Relaxed structures: amorphous SiO2/HfO2 with an oxide layer of 75% Dy and 25% Ga

Each slab has the added oxide between SiO2 below and HfO2 above. Learned potentials melted, quenched and relaxed it. DFT then relaxed only its middle, for up to 12 steps.

A slab (Dy6Ga2Hf24O108Si24), relaxed in r2SCAN:
164
Lattice="10.5 0 0 0 10.5 0 0 0 29" pbc="T T F"
O 8.038 7.598 5.249
O 1.297 8.131 5.335
O 9.515 9.741 5.272
O 1.598 0.231 5.499
O 1.614 5.299 5.452
O 8.597 4.931 5.635
O 2.584 2.646 5.749
O 6.602 9.758 5.728
Si 0.568 9.525 5.832
Si 8.099 9.102 5.879
O 4.185 0.449 6.21
O 0.085 3.268 6.247
Si 8.619 6.443 6.213
Si 1.216 6.733 6.175
Si 2.69 1.112 6.332
Si 1.607 3.85 6.257
O 10.165 6.702 6.615
Si 9.147 3.828 6.71
O 7.977 2.748 6.876
Si 5.559 10.349 6.868
O 2.138 6.81 7.51
O 8.351 9.051 7.491
O 0.426 9.484 7.459
O 6.371 1.012 7.615
O 7.773 6.522 7.586
O 2.039 4.202 7.775
O 2.243 1.185 7.901
O 9.152 0.88 8.076
Si 7.746 1.691 8.072
O 5.19 9.317 8.1
O 9.245 4.48 8.219
Si 9.56 9.828 8.246
Si 2.451 5.575 8.523
O 6.657 4.666 8.846
Si 8.066 5.465 8.766
O 4.051 5.562 8.769
Si 2.489 1.334 9.484
Si 5.659 8.577 9.486
O 7.684 2.241 9.561
Si 5.384 5.386 9.618
O 5.822 6.987 9.588
O 3.897 2.087 9.819
O 9.697 9.479 9.838
O 7.067 9.293 9.874
O 2.525 10.235 9.92
O 1.771 5.783 9.99
O 8.391 6.271 10.116
O 1.238 1.817 10.372
O 4.696 9.008 10.709
O 5.193 4.23 10.805
Si 8.33 9.434 10.811
Si 7.631 1.885 11.119
Si 4.718 2.7 11.102
Si 3.193 9.313 11.086
O 2.112 8.113 11.165
O 8.403 0.441 11.443
O 6.056 1.798 11.431
Si 2.311 6.469 11.399
Dy 0.65 0.145 11.502
O 3.827 6.149 11.715
Si 8.065 6.684 11.676
O 8.637 8.248 11.833
O 8.484 3.005 11.879
O 6.584 6.664 12.233
O 3.828 2.531 12.434
O 2.94 10.202 12.417
O 8.99 5.623 12.456
O 1.379 6.138 12.705
Si 8.493 4.181 13.009
O 0.353 0.973 13.355
Ga 3.971 0.955 13.392
Dy 5.13 5.676 13.511
O 7.013 4.3 13.664
O 5.544 0.356 13.982
Dy 1.112 2.947 14.09
O 9.537 3.86 14.19
Si 2.096 5.982 14.2
O 2.661 4.48 14.27
O 3.391 7.008 14.303
O 2.716 1.232 14.764
O 8.53 0.15 14.878
Ga 10.299 0.458 15.091
Hf 6.819 0.764 15.421
O 1.162 6.447 15.444
Dy 7.785 4.525 15.774
O 5.842 5.72 15.836
O 0.254 2.125 15.85
Dy 2.614 8.311 15.88
O 0.752 9.648 15.963
O 7.133 2.562 16.101
Si 3.368 1.05 16.247
O 4.688 1.965 16.198
O 3.973 10.037 16.503
O 2.231 1.262 17.427
O 9.459 4.173 17.389
O 6.829 0.346 17.462
O 4.13 7.683 17.504
O 9.374 7.812 17.548
Dy 0.279 6.009 17.602
O 1.583 4.187 17.679
O 1.556 7.862 17.745
O 9.74 0.699 17.788
Hf 0.276 2.58 17.798
Hf 5.764 2.592 17.8
O 6.905 4.423 17.817
O 6.619 7.796 17.828
Hf 5.49 6.02 17.858
Hf 0.074 9.343 17.937
O 4.404 3.987 18.138
Hf 5.382 9.443 18.134
O 4.653 1.12 18.739
Hf 8.217 0.708 19.228
Hf 2.777 4.367 19.249
Hf 8.109 7.683 19.224
Hf 2.852 0.667 19.33
Hf 8.283 4.279 19.28
Hf 2.872 7.661 19.255
O 9.399 2.536 19.406
O 4.03 6.042 19.398
O 9.295 5.992 19.361
O 3.954 9.359 19.529
O 9.21 9.437 19.523
O 6.856 2.429 19.596
O 1.431 9.633 19.583
O 1.754 2.471 19.673
O 1.52 6.002 19.663
O 6.746 6.026 19.712
O 6.708 9.579 19.725
O 2.676 0.754 21.361
O 7.926 0.754 21.365
O 2.674 4.254 21.363
O 7.926 4.253 21.367
O 2.676 7.754 21.36
O 7.928 7.752 21.366
O 0.147 0.754 21.554
O 5.398 0.754 21.558
O 0.146 4.254 21.558
O 5.396 4.252 21.557
O 0.147 7.754 21.557
O 5.4 7.753 21.556
Hf 1.262 2.505 21.844
Hf 6.514 2.504 21.85
Hf 1.261 6.005 21.844
Hf 6.513 6.002 21.848
Hf 1.263 9.504 21.842
Hf 6.514 9.503 21.847
Hf 3.926 0.752 22.947
Hf 9.179 0.752 22.948
Hf 3.925 4.251 22.948
Hf 3.926 7.752 22.944
Hf 9.177 7.753 22.95
Hf 9.176 4.253 22.951
O 2.631 2.505 23.319
O 7.882 2.506 23.325
O 2.63 6.008 23.318
O 7.881 6.005 23.323
O 2.632 9.507 23.317
O 7.882 9.506 23.323
O 5.073 2.503 23.374
O 10.324 2.502 23.371
O 5.071 6.001 23.37
O 10.323 6.004 23.372
O 5.073 9.502 23.37
O 10.325 9.504 23.37

A slab (Dy6Ga2Hf24O108Si24), relaxed in r2SCAN:
164
Lattice="10.5 0 0 0 10.5 0 0 0 29" pbc="T T F"
O 6.117 7.909 5.241
O 3.55 8.438 5.179
O 8.722 7.001 5.412
O 0.806 8.001 5.374
O 2.307 5.9 5.62
O 5.354 0.035 5.838
Si 2.321 7.546 5.801
O 6.654 5.325 5.882
Si 4.986 8.916 5.866
Si 7.18 6.887 5.971
O 6.625 2.439 6.243
Si 10.06 7.42 6.278
O 7.717 10.283 6.707
Si 6.469 0.862 6.763
O 0.992 3.598 6.814
Si 6.401 3.985 6.824
Si 1.484 5.181 6.869
O 0.138 6.085 7.039
O 9.618 8.591 7.33
O 4.889 4.062 7.394
O 2.421 7.739 7.416
O 7.299 7.582 7.457
O 4.834 8.659 7.472
Si 8.091 9.01 7.694
O 7.447 4.266 8.023
Si 1.266 2.675 8.149
O 2.571 5.163 8.095
O 0.709 1.144 8.262
O 2.889 2.609 8.34
Si 3.432 8.661 8.266
O 2.777 10.134 8.259
O 6.251 1.048 8.388
Si 3.678 4.028 8.46
Si 1.517 0.088 9.149
O 7.842 9.305 9.242
O 0.707 9.226 9.46
O 0.835 3.236 9.64
Si 7.391 4.405 9.618
O 3.63 7.951 9.661
Si 6.599 1.407 9.994
O 4.025 4.25 10.019
O 8.758 5.054 10.126
O 7.194 2.908 10.16
O 6.229 5.431 10.153
O 1.775 0.842 10.552
O 10.358 6.967 10.615
O 7.873 0.549 10.809
Si 0.424 8.438 10.825
O 5.298 1.286 10.889
Si 7.897 9.163 10.877
Si 1.222 2.362 11.005
Si 4.895 5.144 11.039
O 7.838 7.501 10.956
Si 8.948 6.331 11.078
Si 3.409 7.92 11.237
O 9.596 9.342 11.443
O 4.157 6.502 11.642
O 1.846 8.23 11.586
O 10.313 2.114 11.768
O 2.404 2.913 11.921
O 4.214 9.127 11.875
Ga 9.289 0.725 12.07
O 6.814 9.347 12.143
O 5.327 4.366 12.382
Dy 4.343 2.313 12.513
O 8.87 5.86 12.618
Si 5.389 9.494 12.914
O 4.927 0.375 13.643
Dy 6.279 6.271 13.699
O 0.763 6.885 13.736
O 9.314 0.194 13.829
O 5.331 8.39 14.132
O 1.159 1.962 14.365
Hf 9.412 6.32 14.465
O 8.018 7.659 14.541
O 1.648 9.447 14.472
Ga 0.461 0.356 14.685
O 3.615 2.578 14.943
O 7.884 5.06 14.899
Si 1.252 7.916 14.863
O 4.834 5.642 15.015
Si 2.021 2.781 15.402
O 1.733 4.346 15.634
Dy 8.479 9.507 15.602
O 6.13 3.109 15.669
Dy 4.451 9.847 15.682
O 2.465 7.387 15.82
O 10.389 7.8 15.865
O 6.592 10.428 15.969
Si 4.704 2.703 16.217
Hf 3.352 5.564 16.195
O 10.383 0.089 16.419
Hf 7.707 4.029 16.571
O 9.691 4.03 16.805
O 1.811 2.189 16.947
O 4.677 1.273 16.974
O 3.981 3.715 17.259
O 4.38 6.315 17.7
O 2.551 9.536 17.69
O 7.553 2.235 17.821
O 7.433 5.582 17.789
O 7.78 9.204 17.834
O 5.101 9.286 17.794
Dy 1.116 7.74 17.936
Hf 6.452 0.438 17.961
Hf 1.122 0.505 18.038
Hf 0.813 3.865 17.993
O 1.891 5.639 17.996
Dy 6.145 7.426 18.189
O 0.007 1.999 18.785
O 9.741 7.215 18.887
O 0.111 9.599 18.97
Hf 3.745 9.432 19.418
O 4.99 0.727 19.498
Hf 8.703 2.429 19.5
Hf 3.867 2.573 19.534
O 9.994 4.298 19.458
Hf 8.596 5.69 19.496
Hf 3.509 5.87 19.474
Hf 8.846 9.027 19.502
O 7.82 0.493 19.799
O 2.365 0.626 19.81
O 2.214 3.798 19.763
O 4.757 4.226 19.803
O 4.731 7.603 19.81
O 2.223 7.606 19.876
O 7.515 3.983 20.009
O 7.477 7.479 19.979
O 3.417 2.299 21.584
O 8.666 2.296 21.583
O 3.418 5.788 21.583
O 8.666 5.793 21.582
O 3.42 9.289 21.578
O 8.672 9.291 21.582
O 0.887 2.292 21.773
O 6.138 2.293 21.777
O 0.888 5.79 21.774
O 6.139 5.791 21.779
O 0.892 9.292 21.781
O 6.143 9.29 21.771
Hf 2.004 0.543 22.063
Hf 7.256 0.543 22.059
Hf 2.007 4.042 22.065
Hf 7.256 4.042 22.065
Hf 2.007 7.54 22.061
Hf 7.259 7.541 22.064
Hf 4.669 2.292 23.17
Hf 9.918 2.292 23.168
Hf 4.67 5.79 23.171
Hf 9.92 5.791 23.168
Hf 4.672 9.289 23.163
Hf 9.919 9.29 23.17
O 3.373 0.544 23.534
O 8.62 0.545 23.535
O 3.374 4.049 23.544
O 8.624 4.049 23.541
O 3.376 7.542 23.533
O 8.627 7.543 23.54
O 0.563 0.543 23.592
O 5.814 0.539 23.584
O 0.567 4.039 23.591
O 5.818 4.038 23.595
O 0.569 7.539 23.591
O 5.819 7.543 23.591

A slab (Dy6Ga2Hf24O108Si24), relaxed in r2SCAN:
164
Lattice="10.5 0 0 0 10.5 0 0 0 29" pbc="T T F"
O 10.174 3.996 5.187
O 0.719 6.55 5.254
O 10.313 9.225 5.347
O 7.575 3.194 5.488
O 9.475 1.37 5.578
O 2.319 4.42 5.565
O 6.128 1.006 5.664
O 4.923 3.544 5.839
Si 0.816 5 5.819
Si 9.132 2.937 5.895
Si 0.765 8.012 5.958
O 2.261 8.677 6.018
O 4.152 6.164 6.107
Si 10.264 0.127 6.231
Si 6.217 2.586 6.166
O 5.412 8.695 6.241
Si 3.755 4.588 6.338
O 3.888 0.28 6.418
O 1.303 0.606 6.447
Si 5.433 10.312 6.559
Si 2.505 10.096 6.82
Si 4.936 7.294 6.984
O 0.504 5.069 7.417
O 6.242 6.45 7.431
O 9.269 3.171 7.499
O 0.287 7.834 7.502
O 9.679 10.195 7.694
O 6.409 2.52 7.791
O 3.454 4.271 7.901
O 8.171 8.088 7.852
O 6.099 10.469 8.042
Si 9.75 4.507 8.284
O 4.032 7.667 8.288
Si 9.619 8.668 8.252
O 8.523 5.543 8.41
Si 7.463 6.754 8.424
O 2.544 9.824 8.412
Si 6.594 1.3 8.852
Si 3.41 8.781 9.299
O 8.004 0.962 9.54
Si 3.106 4.35 9.46
O 0.085 1.28 9.688
O 2.225 3.007 9.709
O 10.265 3.915 9.746
O 9.76 9.126 9.82
O 7.007 7.109 9.916
O 5.398 1.517 9.955
O 4.574 4.604 10.105
O 2.188 5.538 10.12
Si 9.358 0.329 10.198
O 4.55 9.537 10.159
Si 0.731 2.664 10.25
O 2.387 8.103 10.347
Si 4.506 0.506 10.858
O 2.902 0.737 11.122
Si 2.386 6.722 11.223
Si 4.878 5.109 11.619
Si 7.156 7.016 11.553
O 9.302 0.062 11.749
O 6.416 5.545 11.839
O 0.931 2.296 11.862
O 3.894 6.481 11.906
O 8.696 7.118 12.008
Dy 10.23 8.595 12.066
O 5.173 0.602 12.328
O 1.283 6.966 12.342
O 6.286 8.112 12.329
Si 1.895 1.058 12.386
O 4.323 3.949 12.54
O 1.296 10.217 13.105
O 2.939 1.673 13.53
Si 4.409 0.881 13.726
Dy 4.84 7.853 13.791
O 4.067 9.903 14.289
Dy 3.876 3.883 14.527
O 5.135 5.834 14.5
O 5.181 2.014 14.562
O 1.634 3.788 15.338
O 8.113 4.464 15.423
Dy 2.131 9.686 15.413
Dy 10.273 5.153 15.528
O 6.515 7.922 15.528
O 7.057 0.181 15.617
Dy 6.916 2.376 15.818
Hf 6.572 5.76 15.874
O 10.104 7.236 15.867
O 3.366 7.861 15.887
O 0.47 0.782 16.183
O 3.139 0.918 16.223
O 5.441 4.056 16.204
Ga 1.678 2.203 16.267
Si 6.753 9.313 16.347
O 5.421 9.454 17.38
O 7.939 9.095 17.513
O 5.433 6.068 17.644
O 7.92 6.196 17.584
O 8.159 2.095 17.658
O 0.003 5.46 17.729
Hf 3.994 7.618 17.74
O 5.484 2.206 17.774
O 2.885 2.737 17.762
O 2.969 5.755 17.768
Hf 9.563 7.484 17.763
Hf 9.782 0.739 17.898
O 0.215 2.639 17.883
O 10.485 9.326 17.893
O 2.817 9.418 17.894
Hf 4.178 0.64 17.985
Hf 4.427 4.18 18.056
Ga 9.789 4.05 18.663
Hf 6.952 2.234 19.288
Hf 1.728 5.811 19.348
Hf 6.872 6.066 19.297
O 0.51 7.427 19.311
O 0.65 0.681 19.421
Hf 1.749 2.448 19.418
O 5.924 4.166 19.374
O 5.725 7.753 19.428
Hf 1.484 9.247 19.353
Hf 6.949 9.337 19.372
O 5.824 0.493 19.503
O 8.41 0.558 19.706
O 3.175 0.824 19.728
O 8.352 4.08 19.72
O 3.003 7.583 19.695
O 3.216 4.137 19.821
O 8.333 7.625 19.754
O 0.669 4.142 19.911
O 2.005 2.384 21.427
O 7.255 2.386 21.431
O 1.996 5.87 21.429
O 7.246 5.87 21.431
O 2.003 9.374 21.428
O 7.255 9.373 21.429
O 4.53 2.379 21.624
O 9.779 2.376 21.621
O 4.522 5.878 21.63
O 9.773 5.872 21.626
O 4.525 9.375 21.625
O 9.779 9.37 21.618
Hf 3.415 0.628 21.913
Hf 8.666 0.623 21.911
Hf 3.409 4.126 21.916
Hf 8.656 4.122 21.917
Hf 3.409 7.625 21.917
Hf 8.661 7.621 21.914
Hf 0.747 2.375 23.009
Hf 5.997 2.378 23.014
Hf 0.742 5.87 23.013
Hf 5.993 5.875 23.017
Hf 0.745 9.371 23.009
Hf 5.995 9.375 23.011
O 2.037 0.627 23.378
O 4.849 0.626 23.439
O 7.289 0.627 23.378
O 10.098 0.621 23.436
O 2.033 4.124 23.387
O 4.842 4.126 23.445
O 7.283 4.126 23.392
O 10.091 4.122 23.443
O 2.034 7.623 23.384
O 4.844 7.63 23.447
O 7.285 7.623 23.382
O 10.094 7.623 23.441

A slab (Dy6Ga2Hf24O108Si24), relaxed in r2SCAN:
164
Lattice="10.5 0 0 0 10.5 0 0 0 29" pbc="T T F"
O 3.506 0.895 5.092
O 6.03 0.002 5.219
O 0.724 1.404 5.242
O 8.492 1.073 5.32
O 3.828 8.836 5.531
Si 4.524 10.298 5.755
Si 2.151 1.126 5.975
Si 9.848 1.529 6.099
O 7.426 4.479 6.148
O 1.508 7.546 6.092
Si 7.138 0.727 6.165
O 4.62 3.964 6.204
O 1.972 4.996 6.301
O 9.909 5.659 6.382
O 9.697 3.078 6.506
Si 2.565 8.672 6.575
O 6.497 2.115 6.735
O 1.912 10.171 6.697
Si 6.124 3.7 6.807
Si 0.924 6.165 6.766
O 2.488 2.455 6.871
Si 3.104 3.962 6.871
Si 8.919 4.444 6.854
O 7.571 10.186 7.348
O 4.598 0.019 7.393
O 9.974 0.565 7.412
O 3.237 8.404 8.049
Si 8.942 10.105 8.23
O 3.309 4.565 8.336
O 0.801 6.593 8.335
O 6.092 4.233 8.35
O 8.658 4.427 8.472
O 9.435 8.549 8.465
Si 4.135 9.627 8.678
Si 0.082 7.73 9.257
Si 7.313 4.627 9.353
O 5.437 9.02 9.42
O 1.425 3.11 9.565
O 8.456 0.094 9.685
O 3.224 10.479 9.665
Si 2.681 4.12 9.784
O 7.307 6.154 9.902
O 1.121 8.803 9.88
O 9.772 7.005 10.44
O 9.605 2.146 10.525
Si 2.013 9.939 10.594
O 3.813 3.324 10.669
O 7.294 3.806 10.713
Si 0.677 2.305 10.777
O 2.199 5.341 10.778
O 1.243 0.783 10.946
Si 8.246 6.928 10.974
Si 5.87 8.759 10.956
Si 8.715 0.885 11.072
O 7.405 8.299 11.151
O 4.824 7.673 11.608
O 7.41 1.537 11.783
O 5.675 10.116 11.798
O 2.699 9.298 11.918
O 9.391 10.438 12.146
O 0.926 3.057 12.152
Si 7.157 3.091 12.151
Si 4.05 3.193 12.256
Si 2.084 5.426 12.404
O 8.524 6.296 12.46
O 5.59 3.29 12.612
Si 3.595 8.098 12.598
O 3.553 1.766 12.923
O 2.745 6.8 12.911
O 3.082 4.262 13.062
O 0.622 5.432 13.134
O 0.033 7.967 13.168
Hf 4.749 0.161 13.38
O 7.988 3.625 13.393
Si 9.885 6.53 13.383
Ga 10.058 9.65 13.591
O 4.145 8.855 13.925
Dy 1.648 2.287 13.965
O 0.942 0.294 14.233
O 5.892 0.684 14.757
O 9.389 6.17 14.881
Dy 7.559 4.836 15.084
O 9.118 9.55 15.201
O 5.501 5.081 15.638
O 1.602 2.962 16.036
Dy 7.379 0.033 16.101
Dy 0.438 5.041 16.161
Dy 0.156 0.232 16.263
O 2.345 6.13 16.268
O 8.989 4.027 16.433
O 8.944 1.427 16.47
Ga 3.984 5.376 16.476
O 6.792 1.199 17.884
O 3.835 4.023 17.944
O 0.084 6.581 17.878
O 3.784 1.446 18.038
Hf 9.082 2.77 18.003
O 4.208 6.575 17.971
Dy 2.163 7.746 18.001
O 0.212 9.243 17.951
O 7.368 9.162 17.984
O 0.469 1.438 18.064
O 7.372 6.65 18.075
O 4.023 9.128 18.099
O 0.406 3.969 18.163
Hf 2.103 2.651 18.314
O 7.192 3.731 18.265
Hf 5.469 2.557 18.526
Hf 9.062 7.832 18.478
Hf 5.672 7.855 18.561
O 8.977 1.155 19.547
Hf 0.343 0.049 19.625
Hf 7.279 0.093 19.599
Hf 7.357 5.222 19.628
O 2.106 6.373 19.648
Hf 3.753 10.495 19.595
Hf 0.311 5.316 19.652
Hf 3.855 5.296 19.654
O 2.078 1.198 19.85
O 9.09 6.464 19.947
O 5.51 1.194 20.012
O 2.173 3.868 20.032
O 9.105 3.939 20.011
O 5.629 6.434 19.997
O 2.043 9.179 19.996
O 5.468 3.905 20.091
O 5.657 9.147 20.097
O 9.074 9.142 20.053
O 0.334 5.045 21.733
O 3.819 5.046 21.733
O 7.324 5.045 21.729
O 0.333 10.296 21.737
O 3.828 10.294 21.741
O 7.332 10.295 21.743
O 0.333 2.519 21.936
O 3.831 2.518 21.934
O 7.335 2.52 21.931
O 0.327 7.77 21.929
O 3.827 7.77 21.935
O 7.328 7.769 21.926
Hf 2.082 3.636 22.222
Hf 5.581 3.635 22.215
Hf 9.085 3.634 22.218
Hf 2.077 8.887 22.222
Hf 5.579 8.887 22.225
Hf 9.079 8.887 22.221
Hf 0.333 1.048 23.325
Hf 3.832 1.049 23.325
Hf 7.334 1.052 23.325
Hf 0.327 6.301 23.319
Hf 3.824 6.297 23.319
Hf 7.326 6.299 23.314
O 5.585 2.199 23.744
O 2.078 5.007 23.695
O 5.574 5.006 23.684
O 9.078 5.008 23.685
O 2.074 7.449 23.748
O 5.579 7.446 23.747
O 9.075 7.449 23.746
O 2.08 10.256 23.697
O 5.581 10.257 23.698
O 9.086 10.256 23.695
O 2.084 2.199 23.752
O 9.082 2.199 23.752

A slab (Dy6Ga2Hf24O108Si24), relaxed in r2SCAN:
164
Lattice="10.5 0 0 0 10.5 0 0 0 29" pbc="T T F"
O 4.682 3.587 5.24
O 3.889 1.062 5.324
O 5.248 6.187 5.317
O 7.399 4.626 5.352
O 4.439 8.883 5.414
O 2.062 2.992 5.677
Si 5.783 4.693 5.735
O 0.279 1.008 5.756
O 9.86 3.636 5.928
Si 3.622 2.554 5.963
O 8.658 9.953 6.013
O 9.553 6.292 6.086
Si 5.192 7.603 6.112
Si 4.602 10.347 6.121
Si 0.587 2.57 6.248
O 6.201 0.14 6.289
Si 8.778 4.847 6.252
O 6.732 8.081 6.389
O 0.325 8.695 6.523
Si 10.162 10.208 6.554
Si 7.301 9.563 6.791
Si 10.303 7.266 7.177
O 5.727 4.439 7.328
O 4.367 7.405 7.482
O 3.867 2.398 7.582
O 4.069 10.345 7.666
O 8.222 4.952 7.799
O 1.017 6.368 7.793
O 0.714 2.523 7.864
O 10.142 0.188 8.108
O 9.318 7.638 8.421
O 7.586 9.566 8.394
Si 6.739 4.906 8.485
Si 4.22 1.172 8.608
Si 10.347 1.604 8.875
Si 4.479 6.776 8.956
O 3.207 5.743 9.136
O 5.958 6.176 9.133
O 8.861 2.191 9.152
Si 1.636 6.178 9.289
Si 8.477 8.611 9.397
O 5.546 1.089 9.533
O 2.934 1.224 9.514
O 6.877 3.88 9.692
O 0.631 5.132 10.013
O 4.175 7.988 10.053
O 1.633 7.516 10.236
O 0.536 1.307 10.301
Si 8.028 2.947 10.32
O 7.762 7.524 10.402
O 9.31 9.545 10.454
Si 2.036 0.914 10.761
Si 2.851 8.328 10.96
Si 6.069 0.861 11.097
O 9.095 3.805 11.151
O 2.308 9.859 11.169
O 7.202 2.02 11.329
Si 10.271 4.869 11.364
O 6.981 10.019 11.36
O 2.393 2.002 11.898
Si 8.041 6.957 11.897
Si 8.53 9.909 11.851
O 9.509 6.186 11.955
O 4.896 0.823 12.137
O 3.475 4.504 12.314
O 0.817 4.25 12.409
O 3.19 7.794 12.473
Si 2.253 3.52 12.574
O 6.828 6.225 12.604
O 8.59 8.394 12.706
O 9.124 0.485 12.832
Dy 5.062 5.204 13.591
Dy 3.888 1.358 13.957
Si 2.801 8.123 14.022
O 2.261 2.891 14.054
Ga 9.886 8.094 14.122
O 5.205 3.08 14.234
O 1.195 7.835 14.286
O 2.949 9.698 14.433
Dy 9.143 1.438 14.84
O 3.719 7.189 15.014
O 9.755 3.703 15.103
O 8.868 6.942 15.097
O 9.752 9.619 15.154
O 6.667 4.842 15.481
O 3.636 4.7 15.779
Hf 8.582 5.108 15.764
O 7.451 0.751 15.992
Dy 1.614 3.369 15.976
Ga 5.236 3.692 15.981
Dy 1.35 9.807 15.992
O 0.423 1.349 16.14
O 3.352 1.604 16.119
Dy 7.983 9.075 16.447
Hf 3.488 6.363 17.017
O 1.838 7.859 17.366
O 5.524 2.784 17.522
O 1.805 5.246 17.606
O 9.239 5.326 17.638
O 9.511 8.112 17.625
O 8.902 2.628 17.749
O 5.118 5.585 17.747
O 8.954 0.074 17.887
O 5.423 0.195 17.891
O 1.937 0.021 17.968
O 1.855 2.583 18.013
Hf 3.712 1.422 18.075
Hf 7.195 1.419 18.058
Hf 0.285 6.706 18.196
Hf 0.088 1.485 18.288
O 7.152 8.506 18.506
O 3.954 8.137 18.799
Hf 8.821 4.083 19.341
Hf 5.448 4.327 19.303
Hf 2.212 9.087 19.332
Hf 5.529 9.314 19.343
O 3.825 2.928 19.432
Hf 2.006 4.067 19.436
Hf 9.064 9.224 19.376
O 7.096 2.928 19.451
O 0.081 2.965 19.657
O 0.409 8.098 19.67
O 3.696 0.063 19.826
O 0.091 0.151 19.83
O 7.247 0.176 19.825
O 7.217 5.394 19.838
O 0.246 5.454 19.81
O 3.583 5.385 19.859
O 1.948 4.226 21.475
O 5.446 4.225 21.474
O 8.942 4.227 21.477
O 1.957 9.476 21.471
O 5.458 9.475 21.475
O 8.953 9.477 21.471
O 1.95 1.505 21.665
O 5.451 1.504 21.672
O 8.95 1.508 21.668
O 1.951 6.754 21.669
O 5.453 6.755 21.671
O 8.952 6.755 21.67
Hf 0.2 0.392 21.95
Hf 3.7 0.391 21.954
Hf 7.201 0.391 21.958
Hf 0.2 5.641 21.957
Hf 3.701 5.641 21.955
Hf 7.2 5.64 21.959
Hf 1.948 2.977 23.058
Hf 5.447 2.979 23.06
Hf 8.947 2.977 23.061
Hf 1.954 8.229 23.056
Hf 5.455 8.228 23.061
Hf 8.954 8.228 23.058
O 0.193 4.273 23.431
O 3.696 4.276 23.432
O 7.191 4.273 23.435
O 0.203 9.524 23.424
O 3.705 9.527 23.432
O 7.206 9.524 23.434
O 0.2 1.83 23.482
O 3.695 1.833 23.48
O 7.199 1.83 23.485
O 0.204 7.082 23.485
O 3.703 7.085 23.48
O 7.205 7.081 23.486

A slab (Dy6Ga2Hf24O108Si24), relaxed in r2SCAN:
164
Lattice="10.5 0 0 0 10.5 0 0 0 29" pbc="T T F"
O 6.951 3.549 5.237
O 6.337 0.711 5.307
O 4.456 2.57 5.608
O 8.089 6.135 5.563
O 9.718 8.455 5.62
Si 6.037 2.273 5.749
O 7.079 8.586 5.789
O 1.895 8.942 5.771
O 0.237 0.528 5.914
O 2.039 2.406 6.244
Si 7.242 4.876 6.21
Si 8.378 7.651 6.155
Si 0.393 9.435 6.213
Si 6.135 9.835 6.228
O 3.613 6.975 6.299
O 4.548 9.423 6.279
O 5.799 5.492 6.603
Si 3.227 8.515 6.626
O 9.952 2.892 6.735
Si 0.662 1.818 6.82
Si 3.451 2.865 6.863
O 3.433 4.455 7.146
Si 4.321 5.8 7.169
O 6.229 2.314 7.346
O 8.01 4.345 7.554
O 8.595 7.397 7.742
O 6.647 10.227 7.726
O 0.296 9.447 7.826
Si 8.977 3.139 8.018
O 2.76 8.645 8.2
Si 6.831 1.205 8.347
O 3.767 2.085 8.281
O 0.946 1.65 8.431
O 8.358 1.677 8.449
O 4.397 6.359 8.666
Si 1.286 8.733 8.888
O 0.512 7.299 9.064
Si 9.35 7.367 9.191
O 9.823 3.396 9.396
O 5.987 1.572 9.693
Si 4.528 2.342 9.694
Si 0.432 2.277 9.853
O 4.635 3.964 10.014
O 9.023 8.751 10.046
Si 4.224 5.57 10.086
O 8.822 6.135 10.079
O 1.508 9.54 10.215
O 2.673 5.669 10.562
O 3.652 1.45 10.713
O 6.55 8.527 10.674
O 0.035 1.046 10.852
O 1.404 3.14 10.853
O 5.007 6.505 11.15
O 4.095 9.196 11.061
Si 7.997 8.829 11.31
Si 5.223 8.099 11.525
Si 0.884 10.304 11.466
Si 3.751 0.162 11.693
O 0.416 5.391 11.908
Ga 9.041 6.021 11.864
Si 2.039 5.946 12.014
O 7.97 10.166 12.236
Si 1.004 3.79 12.286
O 2.242 0.099 12.377
O 0.094 9.327 12.43
O 8.42 7.713 12.468
O 2.292 7.319 12.674
O 4.778 0.483 12.845
O 2.33 4.56 12.977
O 5.521 8.187 13.091
O 0.063 2.991 13.23
O 8.18 5.186 13.189
O 6.42 2.628 13.565
Hf 6.538 0.488 13.706
Hf 9.296 9.595 13.972
Dy 8.589 3.202 14.117
Dy 6.781 6.821 14.211
Dy 1.865 8.735 14.212
O 5.182 5.126 14.308
O 8.546 0.988 14.435
Si 5.761 3.66 14.691
O 10.381 7.854 14.783
O 7.527 9.143 14.821
O 0.501 10.456 14.816
O 5.752 0.633 15.428
O 4.537 3.033 15.543
Dy 2.998 4.561 15.522
O 1.905 2.642 15.595
O 7.084 3.897 15.617
O 3.479 9.369 15.623
O 2.948 6.895 15.661
Hf 0.316 1.498 16.043
O 8.13 6.655 16.003
O 9.449 3.037 16.228
Dy 3.734 1.08 16.266
Si 3.949 7.993 16.359
Hf 10.097 6.827 16.477
O 5.559 7.63 16.477
Dy 7.155 10.254 16.821
O 0.943 5.446 17.171
O 9.419 0.326 17.343
O 1.615 0.835 17.418
Hf 7.852 3.365 17.492
O 0.417 8.265 17.52
O 6.86 1.73 17.835
Hf 7.233 6.909 17.785
O 5.037 10.238 17.758
O 6.572 4.976 17.926
O 3.555 5.178 17.983
O 3.397 7.976 17.969
Ga 2.232 6.495 18.161
O 3.765 2.182 18.304
O 9.104 6.199 18.309
O 8.039 8.695 18.256
Hf 9.934 9.485 18.651
O 8.985 3.592 19.055
Hf 2.076 1.439 19.23
Hf 5.36 1.414 19.232
Hf 10.431 4.868 19.243
Hf 5.07 5.014 19.225
Hf 4.619 9.017 19.344
O 5.799 6.936 19.486
O 1.238 3.291 19.669
O 1.225 6.523 19.69
O 3.523 0.051 19.816
O 5.943 3.302 19.792
O 6.258 10.183 19.842
O 0.829 10.391 19.761
O 4.948 1.562 21.39
O 10.2 1.562 21.383
O 4.949 5.062 21.391
O 10.2 5.063 21.385
O 4.95 8.561 21.39
O 10.2 8.562 21.386
O 2.227 1.557 21.585
O 7.475 1.557 21.586
O 2.227 5.057 21.584
O 7.476 5.058 21.585
O 2.228 8.557 21.582
O 7.477 8.556 21.586
Hf 1.114 3.307 21.868
Hf 6.363 3.308 21.874
Hf 1.114 6.807 21.868
Hf 6.363 6.807 21.874
Hf 1.115 10.307 21.869
Hf 6.364 10.306 21.875
Hf 3.7 1.556 22.975
Hf 8.952 1.557 22.969
Hf 3.699 5.057 22.974
Hf 8.951 5.057 22.97
Hf 3.699 8.556 22.973
Hf 8.952 8.555 22.972
O 4.995 3.309 23.348
O 10.246 3.308 23.34
O 4.995 6.81 23.348
O 10.247 6.81 23.343
O 4.995 10.309 23.347
O 10.246 10.311 23.342
O 2.554 3.308 23.396
O 7.806 3.308 23.396
O 2.554 6.807 23.395
O 7.806 6.806 23.399
O 2.555 10.307 23.397
O 7.807 10.307 23.398
